Relaxed crystal structures

Cu7S8 (R-3m), relaxed in r2SCAN:
{"group": "R-3m", "cell": {"a": 3.754, "c": 62.374}, "sites": [["Cu", "3a", 0, 0, 0], ["Cu", "6c", 0, 0, 0.2692], ["Cu", "6c", 0, 0, 0.0994], ["Cu", "6c", 0, 0, 0.1946], ["S", "6c", 0, 0, 0.3521], ["S", "6c", 0, 0, 0.3852], ["S", "6c", 0, 0, 0.232], ["S", "6c", 0, 0, 0.4832]]}

CuS (R-3m), relaxed in r2SCAN:
{"group": "R-3m", "cell": {"a": 3.732, "c": 69.379}, "sites": [["Cu", "3a", 0, 0, 0], ["Cu", "3b", 0, 0, 0.5], ["Cu", "6c", 0, 0, 0.2748], ["Cu", "6c", 0, 0, 0.0881], ["Cu", "6c", 0, 0, 0.2056], ["S", "6c", 0, 0, 0.3503], ["S", "6c", 0, 0, 0.38], ["S", "6c", 0, 0, 0.2415], ["S", "6c", 0, 0, 0.4695]]}

Cu4S3 (R-3m), relaxed in r2SCAN:
{"group": "R-3m", "cell": {"a": 3.686, "c": 59.251}, "sites": [["Cu", "3a", 0, 0, 0], ["Cu", "3b", 0, 0, 0.5], ["Cu", "6c", 0, 0, 0.2929], ["Cu", "6c", 0, 0, 0.0719], ["Cu", "6c", 0, 0, 0.2133], ["S", "6c", 0, 0, 0.3568], ["S", "6c", 0, 0, 0.2538], ["S", "6c", 0, 0, 0.4642]]}

Cu7S6 (R-3m), relaxed in r2SCAN:
{"group": "R-3m", "cell": {"a": 3.696, "c": 52.695}, "sites": [["Cu", "3a", 0, 0, 0], ["Cu", "6c", 0, 0, 0.2885], ["Cu", "6c", 0, 0, 0.0806], ["Cu", "6c", 0, 0, 0.2004], ["S", "6c", 0, 0, 0.3599], ["S", "6c", 0, 0, 0.2438], ["S", "6c", 0, 0, 0.4801]]}

Cu2ZrS3 (P-3m1), relaxed in r2SCAN:
{"group": "P-3m1", "cell": {"a": 3.658, "c": 19.207}, "sites": [["Cu", "1a", 0, 0, 0], ["Cu", "1b", 0, 0, 0.5], ["Cu", "2d", "1/3", "2/3", 0.6425], ["Zr", "2c", 0, 0, 0.1558], ["S", "2d", "1/3", "2/3", 0.0732], ["S", "2d", "1/3", "2/3", 0.7678], ["S", "2c", 0, 0, 0.3894]]}
